Relaxed structures from a DFT study of atomic F adsorbed on Al-terminated θ-CuAl2(001) precovered with 10.9 F per nm²

They can include metastable forms and reference structures, such as a clean host or a free molecule. Learned potentials proposed many of the starting structures, and made any amorphous part.

A slab (Al64Cu24F16), relaxed in rev-vdW-DF2 with the first 48 atoms held:
104
Lattice="12.0884 0 0 0 12.0884 0 0 0 22.5" pbc="T T F"
Al 3.979 0.957 6
Al 10.023 0.957 6
Al 0.957 2.065 6
Al 7.001 2.065 6
Al 5.088 3.979 6
Al 11.132 3.979 6
Al 2.065 5.088 6
Al 8.11 5.088 6
Al 3.979 7.001 6
Al 10.023 7.001 6
Al 0.957 8.11 6
Al 7.001 8.11 6
Al 5.088 10.023 6
Al 11.132 10.023 6
Al 2.065 11.132 6
Al 8.11 11.132 6
Cu 0 0 7.218
Cu 6.044 0 7.218
Cu 3.022 3.022 7.218
Cu 9.066 3.022 7.218
Cu 0 6.044 7.218
Cu 6.044 6.044 7.218
Cu 3.022 9.066 7.218
Cu 9.066 9.066 7.218
Al 2.065 0.957 8.435
Al 8.11 0.957 8.435
Al 5.088 2.065 8.435
Al 11.132 2.065 8.435
Al 0.957 3.979 8.435
Al 7.001 3.979 8.435
Al 3.979 5.088 8.435
Al 10.023 5.088 8.435
Al 2.065 7.001 8.435
Al 8.11 7.001 8.435
Al 5.088 8.11 8.435
Al 11.132 8.11 8.435
Al 0.957 10.023 8.435
Al 7.001 10.023 8.435
Al 3.979 11.132 8.435
Al 10.023 11.132 8.435
Cu 0 0 9.653
Cu 6.044 0 9.653
Cu 3.022 3.022 9.653
Cu 9.066 3.022 9.653
Cu 0 6.044 9.653
Cu 6.044 6.044 9.653
Cu 3.022 9.066 9.653
Cu 9.066 9.066 9.653
Al 11.226 3.845 10.705
Al 5.149 9.947 10.662
Al 5.1 3.931 10.785
Al 8.108 5.144 10.751
Al 3.949 6.972 10.819
Al 10.034 7.079 10.844
Al 11.173 9.967 10.795
Al 8.168 11.173 10.837
Al 4.001 0.944 10.909
Al 7.085 1.981 10.88
Al 2.068 5.071 10.853
Al 1.024 8.008 10.934
Al 2.105 11.106 10.864
Al 10.095 0.999 10.976
Al 1.088 1.905 10.953
Al 7.083 8.022 11.024
Cu 3.106 3.018 12.146
Cu 9.112 3.068 12.093
Cu 5.88 6.019 12.097
Cu 11.979 5.982 12.069
Cu 3.068 8.962 12.06
Cu 9.119 9.105 12.114
Cu 0.03 11.966 12.124
Cu 6.057 12.044 12.091
Al 9.857 5.226 12.861
Al 0.806 3.912 12.991
Al 6.96 3.961 12.981
Al 0.995 9.945 13.184
Al 7.103 10.121 13.244
Al 4.483 10.56 13.188
Al 5.38 2.021 13.3
Al 10.317 10.888 13.426
Al 4.123 4.917 13.454
Al 5.454 7.911 13.634
Al 11.546 7.844 13.662
Al 2.818 1.238 13.785
Al 12.028 1.656 13.763
F 2.762 6.063 13.949
F 8.99 0.006 13.998
Al 8.999 1.806 14.109
F 8.879 6.07 14.141
Al 2.463 7.85 14.194
Al 8.555 7.946 14.215
F 3.304 11.599 14.152
F 4.284 1.675 14.779
F 6.902 7.437 14.816
F 1.914 9.512 14.832
F 1.406 1.213 14.893
F 10.649 1.744 14.935
F 0.839 7.296 14.867
F 7.989 9.639 14.856
F 4.533 4.535 15.049
F 4.114 7.852 14.993
F 10.209 7.912 14.996
F 10.891 10.643 15.01
F 7.939 2.121 15.367

A slab (Al64Cu24F16), relaxed in rev-vdW-DF2 with the first 48 atoms held:
104
Lattice="12.0884 0 0 0 12.0884 0 0 0 22.5" pbc="T T F"
Al 3.979 0.957 6
Al 10.023 0.957 6
Al 0.957 2.065 6
Al 7.001 2.065 6
Al 5.088 3.979 6
Al 11.132 3.979 6
Al 2.065 5.088 6
Al 8.11 5.088 6
Al 3.979 7.001 6
Al 10.023 7.001 6
Al 0.957 8.11 6
Al 7.001 8.11 6
Al 5.088 10.023 6
Al 11.132 10.023 6
Al 2.065 11.132 6
Al 8.11 11.132 6
Cu 0 0 7.218
Cu 6.044 0 7.218
Cu 3.022 3.022 7.218
Cu 9.066 3.022 7.218
Cu 0 6.044 7.218
Cu 6.044 6.044 7.218
Cu 3.022 9.066 7.218
Cu 9.066 9.066 7.218
Al 2.065 0.957 8.435
Al 8.11 0.957 8.435
Al 5.088 2.065 8.435
Al 11.132 2.065 8.435
Al 0.957 3.979 8.435
Al 7.001 3.979 8.435
Al 3.979 5.088 8.435
Al 10.023 5.088 8.435
Al 2.065 7.001 8.435
Al 8.11 7.001 8.435
Al 5.088 8.11 8.435
Al 11.132 8.11 8.435
Al 0.957 10.023 8.435
Al 7.001 10.023 8.435
Al 3.979 11.132 8.435
Al 10.023 11.132 8.435
Cu 0 0 9.653
Cu 6.044 0 9.653
Cu 3.022 3.022 9.653
Cu 9.066 3.022 9.653
Cu 0 6.044 9.653
Cu 6.044 6.044 9.653
Cu 3.022 9.066 9.653
Cu 9.066 9.066 9.653
Al 5.141 3.895 10.732
Al 2.026 5.122 10.738
Al 5.238 9.878 10.695
Al 11.224 9.942 10.709
Al 2.124 11.16 10.722
Al 4.025 1.01 10.835
Al 11.103 3.958 10.811
Al 8.084 5.076 10.848
Al 3.953 7.045 10.814
Al 9.968 6.981 10.792
Al 8.239 11.173 10.801
Al 0.983 2.035 10.882
Al 7.089 1.997 10.872
Al 10.136 1.028 11.026
Al 1.023 8.021 10.998
Al 7.126 7.951 11.043
Cu 3.059 2.997 12.116
Cu 9.063 3.04 12.146
Cu 5.877 5.996 12.112
Cu 11.88 6.056 12.109
Cu 9.147 9.012 12.085
Cu 3.054 9.076 12.07
Cu 0.13 12.063 12.136
Cu 6.237 12.067 12.108
Al 4.133 11.224 12.776
Al 0.852 3.974 12.928
Al 3.705 5.196 12.863
Al 6.84 3.867 13.023
Al 10.45 10.82 13.125
Al 7.294 10.235 13.284
Al 5.207 1.953 13.351
Al 10.128 4.865 13.446
Al 1.721 10.692 13.429
Al 2.594 1.165 13.716
Al 11.351 7.891 13.653
Al 11.922 1.816 13.757
Al 5.43 7.644 13.788
F 8.735 6.01 13.888
F 5.778 9.411 14.005
Al 8.964 1.567 14.056
F 2.716 6.102 14.116
Al 8.504 7.806 14.13
Al 2.443 7.987 14.138
F 9.326 11.801 14.175
F 11.383 9.691 14.272
F 0.758 7.583 14.725
F 4.063 1.601 14.796
F 8.093 9.529 14.834
F 1.258 1.436 14.948
F 10.576 1.706 14.949
F 6.891 7.338 14.895
F 2.001 9.673 14.944
F 10.085 7.699 15.019
F 4.075 7.876 15.031
F 10.505 4.522 15.059
F 7.778 1.616 15.24

A slab (Al64Cu24F16), relaxed in rev-vdW-DF2 with the first 48 atoms held:
104
Lattice="12.0884 0 0 0 12.0884 0 0 0 22.5" pbc="T T F"
Al 3.979 0.957 6
Al 10.023 0.957 6
Al 0.957 2.065 6
Al 7.001 2.065 6
Al 5.088 3.979 6
Al 11.132 3.979 6
Al 2.065 5.088 6
Al 8.11 5.088 6
Al 3.979 7.001 6
Al 10.023 7.001 6
Al 0.957 8.11 6
Al 7.001 8.11 6
Al 5.088 10.023 6
Al 11.132 10.023 6
Al 2.065 11.132 6
Al 8.11 11.132 6
Cu 0 0 7.218
Cu 6.044 0 7.218
Cu 3.022 3.022 7.218
Cu 9.066 3.022 7.218
Cu 0 6.044 7.218
Cu 6.044 6.044 7.218
Cu 3.022 9.066 7.218
Cu 9.066 9.066 7.218
Al 2.065 0.957 8.435
Al 8.11 0.957 8.435
Al 5.088 2.065 8.435
Al 11.132 2.065 8.435
Al 0.957 3.979 8.435
Al 7.001 3.979 8.435
Al 3.979 5.088 8.435
Al 10.023 5.088 8.435
Al 2.065 7.001 8.435
Al 8.11 7.001 8.435
Al 5.088 8.11 8.435
Al 11.132 8.11 8.435
Al 0.957 10.023 8.435
Al 7.001 10.023 8.435
Al 3.979 11.132 8.435
Al 10.023 11.132 8.435
Cu 0 0 9.653
Cu 6.044 0 9.653
Cu 3.022 3.022 9.653
Cu 9.066 3.022 9.653
Cu 0 6.044 9.653
Cu 6.044 6.044 9.653
Cu 3.022 9.066 9.653
Cu 9.066 9.066 9.653
Al 5.147 3.869 10.717
Al 2.054 5.128 10.741
Al 11.24 9.925 10.712
Al 5.174 9.963 10.745
Al 2.112 11.145 10.706
Al 11.113 3.957 10.799
Al 8.08 5.074 10.84
Al 9.97 6.971 10.785
Al 3.98 7.066 10.839
Al 8.201 11.144 10.837
Al 4.023 0.946 10.931
Al 7.116 1.946 10.909
Al 1 2.019 10.873
Al 10.119 1.016 11
Al 7.086 8.001 10.977
Al 1.088 8.017 11.053
Cu 3.092 2.98 12.139
Cu 9.075 3.046 12.135
Cu 5.88 5.992 12.085
Cu 11.876 6.062 12.119
Cu 9.165 8.976 12.073
Cu 3.155 9.134 12.096
Cu 0.115 12.034 12.118
Cu 6.122 12.02 12.106
Al 0.857 3.969 12.922
Al 3.733 5.216 12.901
Al 6.855 3.919 13.031
Al 10.397 10.824 13.126
Al 7.135 10.007 13.156
Al 5.33 1.937 13.367
Al 10.099 4.894 13.437
Al 1.884 10.817 13.385
Al 4.572 10.818 13.526
Al 5.404 7.944 13.587
Al 11.278 7.92 13.673
Al 2.746 1.142 13.816
Al 12.033 1.767 13.78
F 8.685 6.015 13.897
Al 9.038 1.603 14.071
F 2.709 6.151 14.106
Al 2.414 8.03 14.131
Al 8.407 7.809 14.166
F 9.309 11.843 14.156
F 11.304 9.71 14.279
F 0.718 7.606 14.694
F 4.207 1.625 14.827
F 6.777 7.351 14.825
F 7.981 9.525 14.794
F 10.66 1.692 14.944
F 4.074 7.97 14.934
F 1.926 9.703 14.866
F 1.359 1.493 14.983
F 10.479 4.507 15.038
F 10.01 7.712 15.033
F 7.833 1.723 15.228
F 4.733 10.793 15.212

A slab (Al64Cu24F16), relaxed in rev-vdW-DF2 with the first 48 atoms held:
104
Lattice="12.0884 0 0 0 12.0884 0 0 0 22.5" pbc="T T F"
Al 3.979 0.957 6
Al 10.023 0.957 6
Al 0.957 2.065 6
Al 7.001 2.065 6
Al 5.088 3.979 6
Al 11.132 3.979 6
Al 2.065 5.088 6
Al 8.11 5.088 6
Al 3.979 7.001 6
Al 10.023 7.001 6
Al 0.957 8.11 6
Al 7.001 8.11 6
Al 5.088 10.023 6
Al 11.132 10.023 6
Al 2.065 11.132 6
Al 8.11 11.132 6
Cu 0 0 7.218
Cu 6.044 0 7.218
Cu 3.022 3.022 7.218
Cu 9.066 3.022 7.218
Cu 0 6.044 7.218
Cu 6.044 6.044 7.218
Cu 3.022 9.066 7.218
Cu 9.066 9.066 7.218
Al 2.065 0.957 8.435
Al 8.11 0.957 8.435
Al 5.088 2.065 8.435
Al 11.132 2.065 8.435
Al 0.957 3.979 8.435
Al 7.001 3.979 8.435
Al 3.979 5.088 8.435
Al 10.023 5.088 8.435
Al 2.065 7.001 8.435
Al 8.11 7.001 8.435
Al 5.088 8.11 8.435
Al 11.132 8.11 8.435
Al 0.957 10.023 8.435
Al 7.001 10.023 8.435
Al 3.979 11.132 8.435
Al 10.023 11.132 8.435
Cu 0 0 9.653
Cu 6.044 0 9.653
Cu 3.022 3.022 9.653
Cu 9.066 3.022 9.653
Cu 0 6.044 9.653
Cu 6.044 6.044 9.653
Cu 3.022 9.066 9.653
Cu 9.066 9.066 9.653
Al 5.167 3.865 10.692
Al 11.166 3.9 10.729
Al 2.129 5.213 10.681
Al 11.251 9.917 10.728
Al 3.939 0.924 10.795
Al 10.039 1.012 10.827
Al 0.973 2.036 10.836
Al 8.078 5.082 10.809
Al 9.995 7.018 10.814
Al 5.181 9.923 10.752
Al 8.141 11.14 10.768
Al 7.066 1.99 10.881
Al 4.031 7.097 10.896
Al 1.022 8.029 10.938
Al 1.978 11.072 10.909
Al 7.079 8.014 11
Cu 2.974 3.001 12.054
Cu 5.967 5.995 12.091
Cu 11.988 6.065 12.08
Cu 2.986 9.016 12.147
Cu 9.13 9.062 12.076
Cu 0.044 0.15 12.162
Cu 9.034 2.961 12.229
Cu 6.166 12.082 12.162
Al 0.91 4.009 12.809
Al 4.016 11.209 12.78
Al 10.071 11.211 12.786
Al 3.864 5.062 12.858
Al 9.88 5.141 12.858
Al 6.735 3.847 12.996
Al 4.891 1.999 13.333
Al 7.338 10.253 13.338
Al 2.234 0.994 13.461
Al 10.907 1.941 13.548
Al 7.751 1.271 13.649
Al 11.837 7.862 13.672
Al 5.792 7.507 13.863
Al 1.764 10.465 13.899
F 5.917 9.311 14.019
F 0.166 9.616 14.117
F 8.92 11.892 14.052
F 0.125 3.146 14.18
F 2.987 5.912 14.198
F 9.161 6.074 14.214
Al 8.826 7.944 14.201
Al 2.79 7.802 14.253
F 3.632 1.615 14.656
F 1.095 7.372 14.841
F 8.235 9.572 14.899
F 1.522 11.98 14.891
F 7.228 7.324 14.957
F 10.492 8 14.951
F 10.431 1.574 15.121
F 4.439 7.623 15.082
F 7.205 1.429 15.238
F 2.497 9.396 15.218

A slab (Al64Cu24F17), relaxed in rev-vdW-DF2 with the first 48 atoms held:
105
Lattice="12.0884 0 0 0 12.0884 0 0 0 22.5" pbc="T T F"
Al 3.979 0.957 6
Al 10.023 0.957 6
Al 0.957 2.065 6
Al 7.001 2.065 6
Al 5.088 3.979 6
Al 11.132 3.979 6
Al 2.065 5.088 6
Al 8.11 5.088 6
Al 3.979 7.001 6
Al 10.023 7.001 6
Al 0.957 8.11 6
Al 7.001 8.11 6
Al 5.088 10.023 6
Al 11.132 10.023 6
Al 2.065 11.132 6
Al 8.11 11.132 6
Cu 0 0 7.218
Cu 6.044 0 7.218
Cu 3.022 3.022 7.218
Cu 9.066 3.022 7.218
Cu 0 6.044 7.218
Cu 6.044 6.044 7.218
Cu 3.022 9.066 7.218
Cu 9.066 9.066 7.218
Al 2.065 0.957 8.435
Al 8.11 0.957 8.435
Al 5.088 2.065 8.435
Al 11.132 2.065 8.435
Al 0.957 3.979 8.435
Al 7.001 3.979 8.435
Al 3.979 5.088 8.435
Al 10.023 5.088 8.435
Al 2.065 7.001 8.435
Al 8.11 7.001 8.435
Al 5.088 8.11 8.435
Al 11.132 8.11 8.435
Al 0.957 10.023 8.435
Al 7.001 10.023 8.435
Al 3.979 11.132 8.435
Al 10.023 11.132 8.435
Cu 0 0 9.653
Cu 6.044 0 9.653
Cu 3.022 3.022 9.653
Cu 9.066 3.022 9.653
Cu 0 6.044 9.653
Cu 6.044 6.044 9.653
Cu 3.022 9.066 9.653
Cu 9.066 9.066 9.653
Al 8.173 5.098 10.705
Al 2.173 5.16 10.675
Al 9.979 6.954 10.69
Al 11.2 9.958 10.724
Al 2.094 11.191 10.738
Al 11.145 3.93 10.82
Al 5.114 3.97 10.843
Al 4.03 7.026 10.843
Al 0.959 8.142 10.767
Al 6.982 8.137 10.792
Al 5.127 9.929 10.774
Al 8.126 11.18 10.752
Al 10.065 1.028 10.889
Al 4.021 1.067 10.906
Al 1.008 1.981 10.976
Al 7.025 1.967 10.972
Cu 6.09 6.035 12.043
Cu 0.014 11.992 12.044
Cu 6.017 11.983 12.031
Cu 9.119 3.012 12.114
Cu 3.137 3.131 12.139
Cu 11.959 6.031 12.078
Cu 8.966 9.056 12.206
Cu 3.035 8.971 12.313
Al 7.001 3.927 12.832
Al 0.971 3.964 12.788
Al 2.05 6.791 12.849
Al 3.848 11.212 12.789
Al 9.924 11.186 12.777
Al 8.287 6.793 12.857
Al 11.134 8.144 12.857
Al 6.996 10.104 13.249
Al 1.106 10.197 13.312
Al 4.959 7.684 13.374
Al 10.361 4.546 13.593
Al 4.373 4.816 13.906
Al 6.53 0.729 14.141
Al 0.527 0.785 14.149
F 9.405 0.018 14.242
F 3.359 0.129 14.214
Al 9.507 1.918 14.221
Al 3.487 2.045 14.235
F 2.667 5.715 14.178
F 9.251 5.907 14.2
F 5.99 8.899 14.249
F 12.058 9.016 14.19
F 12.066 3.935 14.314
F 6.077 4.004 14.384
F 4.882 6.433 14.775
F 6.925 11.213 14.887
F 0.967 11.29 14.927
F 5.16 1.514 15.006
F 11.191 1.456 15.016
F 7.824 1.675 15.008
F 1.793 1.778 15.015
F 9.731 3.522 15.092
F 3.741 3.618 15.204

A slab (Al64Cu24F17), relaxed in rev-vdW-DF2 with the first 48 atoms held:
105
Lattice="12.0884 0 0 0 12.0884 0 0 0 22.5" pbc="T T F"
Al 3.979 0.957 6
Al 10.023 0.957 6
Al 0.957 2.065 6
Al 7.001 2.065 6
Al 5.088 3.979 6
Al 11.132 3.979 6
Al 2.065 5.088 6
Al 8.11 5.088 6
Al 3.979 7.001 6
Al 10.023 7.001 6
Al 0.957 8.11 6
Al 7.001 8.11 6
Al 5.088 10.023 6
Al 11.132 10.023 6
Al 2.065 11.132 6
Al 8.11 11.132 6
Cu 0 0 7.218
Cu 6.044 0 7.218
Cu 3.022 3.022 7.218
Cu 9.066 3.022 7.218
Cu 0 6.044 7.218
Cu 6.044 6.044 7.218
Cu 3.022 9.066 7.218
Cu 9.066 9.066 7.218
Al 2.065 0.957 8.435
Al 8.11 0.957 8.435
Al 5.088 2.065 8.435
Al 11.132 2.065 8.435
Al 0.957 3.979 8.435
Al 7.001 3.979 8.435
Al 3.979 5.088 8.435
Al 10.023 5.088 8.435
Al 2.065 7.001 8.435
Al 8.11 7.001 8.435
Al 5.088 8.11 8.435
Al 11.132 8.11 8.435
Al 0.957 10.023 8.435
Al 7.001 10.023 8.435
Al 3.979 11.132 8.435
Al 10.023 11.132 8.435
Cu 0 0 9.653
Cu 6.044 0 9.653
Cu 3.022 3.022 9.653
Cu 9.066 3.022 9.653
Cu 0 6.044 9.653
Cu 6.044 6.044 9.653
Cu 3.022 9.066 9.653
Cu 9.066 9.066 9.653
Al 2.199 5.189 10.659
Al 9.963 6.965 10.731
Al 5.164 9.91 10.727
Al 11.188 9.963 10.726
Al 11.118 3.958 10.822
Al 8.169 5.119 10.752
Al 0.951 8.146 10.757
Al 8.088 11.126 10.807
Al 2.098 11.191 10.754
Al 10.033 1 10.873
Al 4.018 1.064 10.911
Al 5.094 4.013 10.886
Al 4.085 7.063 10.923
Al 7.045 8.068 10.866
Al 0.984 1.992 10.952
Al 7.006 1.983 10.964
Cu 0 11.998 12.044
Cu 6.03 11.991 12.027
Cu 9.098 2.994 12.101
Cu 3.103 3.125 12.109
Cu 6.138 6.056 12.086
Cu 11.978 6.059 12.061
Cu 8.984 9.034 12.18
Cu 2.992 9.004 12.266
Al 0.961 3.988 12.772
Al 2.081 6.812 12.834
Al 3.902 11.178 12.807
Al 9.906 11.167 12.783
Al 7.008 3.939 12.861
Al 11.122 8.141 12.885
Al 6.778 9.945 13.287
Al 1.102 10.212 13.318
Al 8.053 7.093 13.443
Al 5.115 7.91 13.44
Al 10.337 4.52 13.557
Al 4.458 4.937 13.95
Al 0.531 0.793 14.144
F 2.715 5.745 14.149
F 3.355 0.142 14.178
Al 6.501 0.65 14.179
Al 9.479 1.889 14.21
Al 3.492 2.075 14.205
F 9.339 5.887 14.158
F 12.063 9.027 14.194
F 9.38 12.077 14.247
F 12.029 3.95 14.288
F 6.123 4.048 14.433
F 4.897 6.523 14.789
F 0.981 11.301 14.924
F 11.18 1.444 14.993
F 5.146 1.532 14.984
F 7.796 1.636 14.992
F 1.797 1.799 14.996
F 7.617 7.566 15.019
F 6.805 11.159 14.952
F 9.7 3.489 15.064
F 3.769 3.665 15.146

A slab (Al64Cu24F17), relaxed in rev-vdW-DF2 with the first 48 atoms held:
105
Lattice="12.0884 0 0 0 12.0884 0 0 0 22.5" pbc="T T F"
Al 3.979 0.957 6
Al 10.023 0.957 6
Al 0.957 2.065 6
Al 7.001 2.065 6
Al 5.088 3.979 6
Al 11.132 3.979 6
Al 2.065 5.088 6
Al 8.11 5.088 6
Al 3.979 7.001 6
Al 10.023 7.001 6
Al 0.957 8.11 6
Al 7.001 8.11 6
Al 5.088 10.023 6
Al 11.132 10.023 6
Al 2.065 11.132 6
Al 8.11 11.132 6
Cu 0 0 7.218
Cu 6.044 0 7.218
Cu 3.022 3.022 7.218
Cu 9.066 3.022 7.218
Cu 0 6.044 7.218
Cu 6.044 6.044 7.218
Cu 3.022 9.066 7.218
Cu 9.066 9.066 7.218
Al 2.065 0.957 8.435
Al 8.11 0.957 8.435
Al 5.088 2.065 8.435
Al 11.132 2.065 8.435
Al 0.957 3.979 8.435
Al 7.001 3.979 8.435
Al 3.979 5.088 8.435
Al 10.023 5.088 8.435
Al 2.065 7.001 8.435
Al 8.11 7.001 8.435
Al 5.088 8.11 8.435
Al 11.132 8.11 8.435
Al 0.957 10.023 8.435
Al 7.001 10.023 8.435
Al 3.979 11.132 8.435
Al 10.023 11.132 8.435
Cu 0 0 9.653
Cu 6.044 0 9.653
Cu 3.022 3.022 9.653
Cu 9.066 3.022 9.653
Cu 0 6.044 9.653
Cu 6.044 6.044 9.653
Cu 3.022 9.066 9.653
Cu 9.066 9.066 9.653
Al 2.021 5.116 10.719
Al 8.175 5.152 10.732
Al 5.244 9.876 10.696
Al 11.221 9.948 10.704
Al 2.096 11.129 10.724
Al 3.985 0.967 10.782
Al 5.141 3.887 10.754
Al 11.127 3.943 10.813
Al 3.95 7.038 10.798
Al 10.022 7.028 10.82
Al 8.233 11.175 10.808
Al 0.992 2.029 10.893
Al 7.093 1.981 10.913
Al 10.139 1.018 11.031
Al 1.015 8.023 11
Al 7.122 7.965 11.034
Cu 3.091 2.975 12.11
Cu 5.868 6.005 12.096
Cu 11.906 6.041 12.112
Cu 3.047 9.047 12.07
Cu 9.145 9.019 12.085
Cu 0.14 12.062 12.143
Cu 6.227 12.069 12.124
Cu 9.086 3.035 12.155
Al 3.671 5.213 12.819
Al 4.112 11.191 12.758
Al 0.885 3.962 12.922
Al 6.994 4.015 12.88
Al 10.485 10.787 13.129
Al 5.101 1.855 13.288
Al 7.302 10.233 13.291
Al 1.707 10.643 13.428
Al 10.168 4.854 13.456
Al 2.515 1.12 13.665
Al 11.897 1.839 13.744
Al 11.383 7.858 13.669
Al 5.449 7.633 13.783
F 8.758 6.001 13.89
Al 8.981 1.512 14.035
F 5.787 9.402 14.001
F 2.732 6.085 14.124
Al 8.523 7.805 14.128
F 6.016 3.173 14.171
Al 2.458 7.966 14.15
F 9.372 11.76 14.181
F 11.422 9.662 14.275
F 0.778 7.551 14.749
F 4.008 1.537 14.75
F 8.101 9.521 14.839
F 1.227 1.419 14.933
F 10.57 1.702 14.95
F 6.911 7.328 14.887
F 10.102 7.692 15.022
F 4.098 7.856 15.028
F 2.018 9.645 14.956
F 10.533 4.526 15.075
F 7.797 1.513 15.215

A slab (Al64Cu24F16), relaxed in rev-vdW-DF2 with the first 48 atoms held:
104
Lattice="12.0884 0 0 0 12.0884 0 0 0 22.5" pbc="T T F"
Al 3.979 0.957 6
Al 10.023 0.957 6
Al 0.957 2.065 6
Al 7.001 2.065 6
Al 5.088 3.979 6
Al 11.132 3.979 6
Al 2.065 5.088 6
Al 8.11 5.088 6
Al 3.979 7.001 6
Al 10.023 7.001 6
Al 0.957 8.11 6
Al 7.001 8.11 6
Al 5.088 10.023 6
Al 11.132 10.023 6
Al 2.065 11.132 6
Al 8.11 11.132 6
Cu 0 0 7.218
Cu 6.044 0 7.218
Cu 3.022 3.022 7.218
Cu 9.066 3.022 7.218
Cu 0 6.044 7.218
Cu 6.044 6.044 7.218
Cu 3.022 9.066 7.218
Cu 9.066 9.066 7.218
Al 2.065 0.957 8.435
Al 8.11 0.957 8.435
Al 5.088 2.065 8.435
Al 11.132 2.065 8.435
Al 0.957 3.979 8.435
Al 7.001 3.979 8.435
Al 3.979 5.088 8.435
Al 10.023 5.088 8.435
Al 2.065 7.001 8.435
Al 8.11 7.001 8.435
Al 5.088 8.11 8.435
Al 11.132 8.11 8.435
Al 0.957 10.023 8.435
Al 7.001 10.023 8.435
Al 3.979 11.132 8.435
Al 10.023 11.132 8.435
Cu 0 0 9.653
Cu 6.044 0 9.653
Cu 3.022 3.022 9.653
Cu 9.066 3.022 9.653
Cu 0 6.044 9.653
Cu 6.044 6.044 9.653
Cu 3.022 9.066 9.653
Cu 9.066 9.066 9.653
Al 8.169 5.095 10.696
Al 2.171 5.164 10.678
Al 9.979 6.958 10.697
Al 11.201 9.966 10.694
Al 11.132 3.939 10.842
Al 4.028 7.035 10.846
Al 0.961 8.148 10.756
Al 6.976 8.14 10.791
Al 5.116 9.934 10.781
Al 2.087 11.183 10.758
Al 8.131 11.176 10.758
Al 10.07 1.029 10.912
Al 4.018 1.064 10.911
Al 5.118 3.972 10.854
Al 1.01 1.983 10.979
Al 7.033 1.97 10.997
Cu 6.085 6.043 12.044
Cu 0.025 11.999 12.041
Cu 6.022 11.978 12.024
Cu 9.126 3.014 12.133
Cu 3.134 3.13 12.133
Cu 11.957 6.046 12.074
Cu 8.961 9.045 12.198
Cu 3 9.009 12.331
Al 0.981 3.982 12.806
Al 11.169 8.19 12.842
Al 3.855 11.232 12.816
Al 9.952 11.153 12.793
Al 7.02 3.947 12.857
Al 2.048 6.808 12.853
Al 8.288 6.785 12.859
Al 6.992 10.105 13.258
Al 4.934 7.688 13.377
Al 1.102 10.336 13.416
Al 10.36 4.53 13.636
Al 4.356 4.797 13.911
Al 6.606 0.756 14.111
Al 3.442 2.017 14.23
F 2.646 5.692 14.169
F 9.271 5.925 14.203
F 5.974 8.899 14.246
F 12.08 9.056 14.189
F 3.369 0.126 14.261
Al 0.218 0.916 14.279
Al 9.76 1.843 14.282
F 0.02 4.024 14.346
F 9.47 11.934 14.318
F 6.064 4.028 14.393
F 4.851 6.429 14.766
F 5.209 1.534 14.932
F 7.938 1.647 14.932
F 6.93 11.216 14.864
F 1.74 1.801 14.959
F 0.879 11.373 14.97
F 9.801 3.542 15.124
F 3.726 3.59 15.199
